Relaxed structures: GaAs0.6875Sb0.3125/AlAs0.6875Sb0.3125 on GaAs(001)

Each layer is strained to the substrate's lattice, and an alloy is one quasirandom cell.

A superlattice of the two layers (Al24As36Ga24Sb12), relaxed in r2SCAN:
96
Lattice="7.9917 0 0 0 7.9917 0 0 0 35.7011" pbc="T T T"
Ga 0.073 7.986 0.683
Ga 3.914 7.978 0.659
Ga 0.021 3.998 0.839
Ga 3.973 4.007 0.815
As 2.003 7.982 2.174
Sb 5.982 7.98 2.216
As 2.005 4.003 2.278
As 5.985 4.003 2.255
Ga 2.002 1.964 3.647
Ga 2.008 6.026 3.673
Ga 5.988 2.072 3.75
Ga 5.983 5.915 3.777
As 0.031 1.987 5.119
As 3.962 1.988 5.132
As 0.032 6.003 5.136
As 3.964 6.001 5.181
Ga 0.093 3.991 6.52
Ga 0.005 0.004 6.591
Ga 3.992 0.026 6.626
Ga 3.897 3.969 6.559
As 1.976 3.967 8.044
As 1.981 0.021 8.059
As 6.014 0.036 8.056
Sb 6.009 3.979 8.072
Ga 1.995 5.974 9.431
Ga 1.93 2.01 9.534
Ga 5.992 6.108 9.542
Ga 6.095 1.905 9.644
As 0.049 1.996 11.125
Sb 3.976 1.988 11.14
Sb 0.034 6.001 11.115
Sb 3.958 5.994 11.125
Ga 0.118 0.091 12.649
Ga 7.982 3.914 12.681
Ga 4.016 3.992 12.78
Ga 3.861 7.985 12.755
As 1.978 3.976 14.141
As 1.961 0.019 14.249
Sb 6.013 0.011 14.186
As 6.021 3.969 14.2
Ga 1.994 2.047 15.647
Ga 1.969 5.944 15.61
Ga 5.993 2.073 15.745
Ga 6.021 5.903 15.706
As 0.032 2.047 17.136
As 3.96 2.046 17.124
As 0.033 5.941 17.126
As 3.963 5.942 17.072
Al 0.09 7.987 18.477
Al 3.903 7.977 18.451
Al 0.021 3.998 18.632
Al 3.973 4.008 18.605
As 5.984 4.005 20.049
As 2.006 7.982 19.99
Sb 5.983 7.982 20.017
As 2.006 4.005 20.077
Al 2.002 1.969 21.456
Al 2.009 6.023 21.484
Al 5.986 2.085 21.566
Al 5.981 5.906 21.594
As 0.034 1.986 22.934
As 3.958 1.986 22.949
As 0.035 6.008 22.953
As 3.959 6.006 23.001
Al 0.1 3.992 24.339
Al 0.007 0.007 24.413
Al 3.886 3.97 24.379
Al 3.989 0.029 24.451
As 1.979 0.025 25.89
As 6.014 0.043 25.877
As 1.973 3.964 25.883
Sb 6.007 3.976 25.906
Al 1.99 5.977 27.268
Al 1.914 2.009 27.376
Al 5.991 6.121 27.384
Al 6.102 1.894 27.494
As 0.051 1.998 28.99
Sb 3.969 1.992 28.995
Sb 0.035 5.996 28.988
Sb 3.952 5.99 28.99
Al 0.129 0.099 30.53
Al 7.986 3.901 30.566
Al 3.847 7.987 30.643
Al 4.011 3.989 30.672
As 1.973 3.976 32.042
Sb 6.015 0.011 32.085
As 6.025 3.97 32.083
As 1.955 0.018 32.161
Al 1.969 5.944 33.52
Al 1.993 2.045 33.556
Al 6.019 5.888 33.615
Al 5.993 2.091 33.652
As 0.029 2.049 35.036
As 3.962 2.048 35.024
As 0.03 5.939 35.026
As 3.963 5.939 34.974
